Relaxed surfaces of NiPtO3 (R-3)

Miller indices refer to the conventional cell with roughly a = 5.2 Å, c = 13.7 Å. A slab's termination, or an adsorbate's site, needn't be the most stable one. Unless it was free, the lattice is the bulk crystal's, which may come from another functional.

A (0001) slab with H2O added as an adsorbate (2 H, 12 Ni, 37 O and 12 Pt atoms), relaxed in r2SCAN+U with the first 18 atoms held:
63
Lattice="0 8.9456 0 -7.7471 4.4728 0 0 0 22.7006" pbc="T T F"
Ni -2.592 4.476 6.283
Ni -5.174 8.949 6.282
Ni -0.009 8.948 6.282
O -1.72 2.865 6.684
O -4.422 4.525 6.684
O -6.797 6.038 6.68
O -1.632 6.038 6.681
O -4.302 7.338 6.683
O -7.005 8.997 6.683
O -1.84 8.997 6.683
O -4.214 10.511 6.681
O -6.885 11.811 6.684
Pt -0.01 2.985 7.72
Pt -2.593 7.458 7.721
Pt -5.175 11.931 7.721
Pt -5.173 5.965 7.86
Pt -0.008 5.964 7.86
Pt -2.591 10.437 7.86
O -0.854 1.614 8.924
O -3.566 2.939 8.923
O -5.939 4.4 8.926
O -0.776 4.4 8.921
O -3.437 6.087 8.923
O -6.149 7.407 8.92
O -0.984 7.411 8.921
O -3.359 8.873 8.924
O -6.018 10.562 8.925
Ni -2.59 4.477 9.743
Ni -5.181 8.943 9.736
Ni -0.011 8.949 9.743
Ni -5.165 2.994 10.455
Ni -0.009 2.983 10.453
Ni -2.589 7.461 10.463
O -1.821 3.065 11.281
O -4.196 4.53 11.283
O -1.745 5.846 11.263
O -6.915 5.85 11.287
O -4.406 7.529 11.27
O -6.776 8.988 11.253
O -1.617 8.997 11.285
O -4.317 10.325 11.274
O -6.992 12.018 11.268
Pt -2.595 1.498 12.343
Pt -5.168 5.974 12.345
Pt -0.006 5.967 12.319
Pt -2.586 4.489 12.479
Pt -5.168 8.948 12.466
Pt -0.007 8.942 12.484
O -3.337 2.947 13.519
O -6.043 4.594 13.524
O -0.874 4.603 13.509
O -3.534 5.926 13.512
O -5.921 7.415 13.514
O -0.741 7.383 13.503
O -3.484 9.083 13.511
O -6.132 10.369 13.502
O -0.971 1.419 13.564
Ni -7.742 7.48 13.906
Ni -5.168 11.924 13.908
Ni -2.579 7.482 14.093
H -1.537 9.466 14.936
O -1.771 8.727 15.56
H -0.916 8.332 15.771

A (0001) slab with H2O added as an adsorbate (2 H, 12 Ni, 37 O and 12 Pt atoms, net moment 2 μB), relaxed in r2SCAN+U with the first 18 atoms held:
63
Lattice="0 8.9456 0 -7.7471 4.4728 0 0 0 22.7006" pbc="T T F"
Ni -2.592 4.476 6.283
Ni -5.174 8.949 6.282
Ni -0.009 8.948 6.282
O -1.72 2.865 6.684
O -4.422 4.525 6.684
O -6.797 6.038 6.68
O -1.632 6.038 6.681
O -4.302 7.338 6.683
O -7.005 8.997 6.683
O -1.84 8.997 6.683
O -4.214 10.511 6.681
O -6.885 11.811 6.684
Pt -0.01 2.985 7.72
Pt -2.593 7.458 7.721
Pt -5.175 11.931 7.721
Pt -5.173 5.965 7.86
Pt -0.008 5.964 7.86
Pt -2.591 10.437 7.86
O -0.854 1.611 8.927
O -3.565 2.941 8.923
O -5.937 4.401 8.929
O -0.779 4.397 8.917
O -3.437 6.091 8.921
O -6.152 7.4 8.92
O -0.981 7.415 8.921
O -3.359 8.875 8.925
O -6.019 10.564 8.924
Ni -2.589 4.482 9.731
Ni -5.189 8.942 9.731
Ni -0.007 8.946 9.756
Ni -5.151 3.012 10.458
Ni -0.024 2.964 10.457
Ni -2.584 7.466 10.46
O -1.712 5.845 11.231
O -4.414 7.56 11.243
O -6.774 8.98 11.208
O -1.831 3.04 11.309
O -4.172 4.563 11.258
O -6.926 5.826 11.303
O -1.628 8.983 11.332
O -4.319 10.35 11.3
O -6.978 12.022 11.279
Pt -5.146 6.003 12.32
Pt -7.73 10.426 12.312
Pt -2.614 10.442 12.386
Pt -2.57 4.524 12.464
Pt -5.188 8.959 12.463
Pt -7.744 13.396 12.512
O -3.444 6.087 13.404
O -3.335 2.988 13.527
O -6.005 4.606 13.513
O -0.857 4.598 13.49
O -5.927 7.421 13.493
O -6.133 10.364 13.513
O -0.959 1.428 13.573
O -0.656 7.31 13.571
O -3.599 9.131 13.605
Ni -7.733 7.488 13.919
Ni -2.493 7.626 13.934
Ni -5.164 11.92 13.916
H -1.468 9.535 14.824
O -1.754 8.721 15.344
H -0.918 8.266 15.527

A (0001) slab with H2O added as an adsorbate (2 H, 12 Ni, 37 O and 12 Pt atoms), relaxed in r2SCAN+U with the first 18 atoms held:
63
Lattice="0 8.9456 0 -7.7471 4.4728 0 0 0 22.7006" pbc="T T F"
Ni -2.592 4.476 6.283
Ni -5.174 8.949 6.282
Ni -0.009 8.948 6.282
O -1.72 2.865 6.684
O -4.422 4.525 6.684
O -6.797 6.038 6.68
O -1.632 6.038 6.681
O -4.302 7.338 6.683
O -7.005 8.997 6.683
O -1.84 8.997 6.683
O -4.214 10.511 6.681
O -6.885 11.811 6.684
Pt -0.01 2.985 7.72
Pt -2.593 7.458 7.721
Pt -5.175 11.931 7.721
Pt -5.173 5.965 7.86
Pt -0.008 5.964 7.86
Pt -2.591 10.437 7.86
O -0.854 1.614 8.923
O -3.566 2.939 8.922
O -5.939 4.401 8.926
O -0.775 4.4 8.921
O -3.437 6.087 8.923
O -6.149 7.407 8.92
O -0.984 7.411 8.921
O -3.358 8.872 8.924
O -6.018 10.561 8.925
Ni -2.589 4.476 9.741
Ni -5.18 8.943 9.736
Ni -0.012 8.95 9.744
Ni -5.165 2.993 10.455
Ni -0.008 2.983 10.455
Ni -2.589 7.459 10.462
O -1.821 3.062 11.279
O -4.196 4.528 11.282
O -6.916 5.847 11.286
O -1.744 5.845 11.263
O -4.407 7.528 11.27
O -6.774 8.99 11.254
O -1.618 8.993 11.288
O -4.316 10.325 11.274
O -6.991 12.018 11.269
Pt -5.17 5.972 12.343
Pt -0.005 5.967 12.32
Pt -2.595 10.442 12.345
Pt -2.586 4.486 12.477
Pt -5.167 8.948 12.467
Pt -0.007 8.94 12.487
O -3.335 2.946 13.521
O -6.042 4.594 13.526
O -0.873 4.601 13.507
O -3.535 5.921 13.509
O -5.921 7.414 13.513
O -0.742 7.383 13.509
O -3.482 9.083 13.517
O -6.131 10.37 13.503
O -0.971 1.419 13.562
Ni -7.743 7.477 13.908
Ni -5.166 11.925 13.907
Ni -2.584 7.474 14.089
H -1.587 9.456 15.011
O -1.789 8.684 15.595
H -0.92 8.296 15.756

A (0001) slab with NH3 added as an adsorbate (3 H, 1 N, 12 Ni, 36 O and 12 Pt atoms, net moment 2 μB), relaxed in r2SCAN+U with the first 18 atoms held:
64
Lattice="0 8.9456 0 -7.7471 4.4728 0 0 0 22.7006" pbc="T T F"
Ni -2.592 4.476 6.283
Ni -5.174 8.949 6.282
Ni -0.009 8.948 6.282
O -1.72 2.865 6.684
O -4.422 4.525 6.684
O -6.797 6.038 6.68
O -1.632 6.038 6.681
O -4.302 7.338 6.683
O -7.005 8.997 6.683
O -1.84 8.997 6.683
O -4.214 10.511 6.681
O -6.885 11.811 6.684
Pt -0.01 2.985 7.72
Pt -2.593 7.458 7.721
Pt -5.175 11.931 7.721
Pt -5.173 5.965 7.86
Pt -0.008 5.964 7.86
Pt -2.591 10.437 7.86
O -0.855 1.613 8.924
O -3.564 2.938 8.925
O -5.93 4.402 8.923
O -0.78 4.399 8.924
O -3.437 6.088 8.927
O -6.151 7.409 8.918
O -0.987 7.409 8.923
O -3.359 8.872 8.925
O -6.014 10.557 8.918
Ni -5.182 8.946 9.731
Ni -0.001 8.942 9.732
Ni -2.596 4.478 9.756
Ni -5.147 2.983 10.458
Ni -0.017 2.987 10.459
Ni -2.615 7.464 10.458
O -6.934 5.831 11.24
O -4.451 7.538 11.248
O -6.795 9.02 11.237
O -6.983 12.017 11.218
O -1.809 3.058 11.329
O -4.177 4.525 11.291
O -1.76 5.853 11.282
O -1.643 8.99 11.307
O -4.308 10.327 11.309
Pt -5.218 5.977 12.31
Pt -0.008 5.989 12.319
Pt -2.585 10.428 12.388
Pt -2.579 4.496 12.508
Pt -5.219 8.938 12.463
Pt -0.005 8.932 12.465
O -6.136 7.403 13.387
O -3.37 2.948 13.544
O -6.049 4.594 13.493
O -3.585 5.925 13.509
O -0.75 7.411 13.514
O -3.508 9.053 13.533
O -6.145 10.374 13.503
O -0.948 1.281 13.611
O -0.858 4.724 13.574
Ni -2.582 7.463 13.894
Ni -5.211 11.933 13.886
Ni -0.211 2.988 13.959
H -2.364 2.946 15.007
N -1.432 3.038 15.435
H -1.364 3.924 15.922
H -1.266 2.265 16.066

A (0001) slab with NH3 added as an adsorbate (3 H, 1 N, 12 Ni, 36 O and 12 Pt atoms), relaxed in r2SCAN+U with the first 18 atoms held:
64
Lattice="0 8.9456 0 -7.7471 4.4728 0 0 0 22.7006" pbc="T T F"
Ni -2.592 4.476 6.283
Ni -5.174 8.949 6.282
Ni -0.009 8.948 6.282
O -1.72 2.865 6.684
O -4.422 4.525 6.684
O -6.797 6.038 6.68
O -1.632 6.038 6.681
O -4.302 7.338 6.683
O -7.005 8.997 6.683
O -1.84 8.997 6.683
O -4.214 10.511 6.681
O -6.885 11.811 6.684
Pt -0.01 2.985 7.72
Pt -2.593 7.458 7.721
Pt -5.175 11.931 7.721
Pt -5.173 5.965 7.86
Pt -0.008 5.964 7.86
Pt -2.591 10.437 7.86
O -0.853 1.613 8.923
O -3.566 2.936 8.921
O -5.938 4.401 8.922
O -0.776 4.4 8.924
O -3.437 6.088 8.925
O -6.148 7.411 8.92
O -0.986 7.41 8.923
O -3.358 8.872 8.926
O -6.019 10.559 8.921
Ni -2.596 4.473 9.742
Ni -0.006 8.945 9.737
Ni -5.177 8.95 9.741
Ni -5.173 2.986 10.455
Ni -0.009 2.987 10.462
Ni -2.594 7.461 10.455
O -1.826 3.061 11.28
O -4.2 4.52 11.281
O -6.909 5.85 11.268
O -1.752 5.842 11.272
O -4.412 7.534 11.275
O -6.781 8.997 11.271
O -1.624 9.004 11.278
O -4.332 10.322 11.28
O -6.987 12.01 11.263
Pt -2.59 1.498 12.345
Pt -5.18 5.972 12.337
Pt -0.012 5.967 12.329
Pt -0.009 0.01 12.469
Pt -2.586 4.478 12.482
Pt -5.18 8.946 12.477
O -0.968 1.405 13.519
O -3.348 2.94 13.544
O -6.052 4.603 13.516
O -0.879 4.618 13.516
O -3.554 5.897 13.523
O -5.947 7.409 13.505
O -0.761 7.413 13.506
O -3.47 9.072 13.524
O -6.143 10.363 13.519
Ni -2.59 7.461 13.89
Ni -5.198 11.932 13.883
Ni -0.008 2.991 14.117
H -2.199 2.949 15.154
N -1.328 3.011 15.694
H -1.349 3.864 16.238
H -1.289 2.214 16.316

A (0001) slab (12 Ni, 36 O and 12 Pt atoms), relaxed in r2SCAN+U with the first 18 atoms held:
60
Lattice="0 8.9456 0 -7.7471 4.4728 0 0 0 22.7006" pbc="T T F"
Ni -2.592 4.476 6.283
Ni -5.174 8.949 6.282
Ni -0.009 8.948 6.282
O -1.72 2.865 6.684
O -4.422 4.525 6.684
O -6.797 6.038 6.68
O -1.632 6.038 6.681
O -4.302 7.338 6.683
O -7.005 8.997 6.683
O -1.84 8.997 6.683
O -4.214 10.511 6.681
O -6.885 11.811 6.684
Pt -0.01 2.985 7.72
Pt -2.593 7.458 7.721
Pt -5.175 11.931 7.721
Pt -5.173 5.965 7.86
Pt -0.008 5.964 7.86
Pt -2.591 10.437 7.86
O -0.854 1.614 8.923
O -3.566 2.937 8.921
O -5.94 4.4 8.924
O -0.775 4.4 8.924
O -3.437 6.087 8.924
O -6.149 7.411 8.921
O -0.984 7.41 8.921
O -3.358 8.872 8.925
O -6.018 10.559 8.923
Ni -2.593 4.474 9.74
Ni -5.176 8.947 9.74
Ni -0.011 8.947 9.74
Ni -5.172 2.986 10.457
Ni -0.007 2.986 10.455
Ni -2.59 7.459 10.458
O -1.825 3.061 11.274
O -4.198 4.523 11.277
O -6.91 5.847 11.273
O -1.747 5.847 11.273
O -4.408 7.534 11.274
O -6.781 8.997 11.276
O -1.616 8.996 11.276
O -4.328 10.32 11.275
O -6.991 12.006 11.272
Pt -2.591 1.496 12.338
Pt -5.174 5.969 12.338
Pt -0.01 5.969 12.337
Pt -0.007 0.003 12.476
Pt -2.589 4.476 12.477
Pt -5.172 8.948 12.477
O -0.968 1.422 13.519
O -3.342 2.937 13.516
O -6.044 4.595 13.514
O -0.88 4.596 13.517
O -3.55 5.896 13.516
O -5.925 7.409 13.517
O -0.76 7.41 13.513
O -3.463 9.069 13.514
O -6.133 10.369 13.516
Ni -0.008 2.985 13.914
Ni -2.59 7.458 13.913
Ni -5.173 11.93 13.913
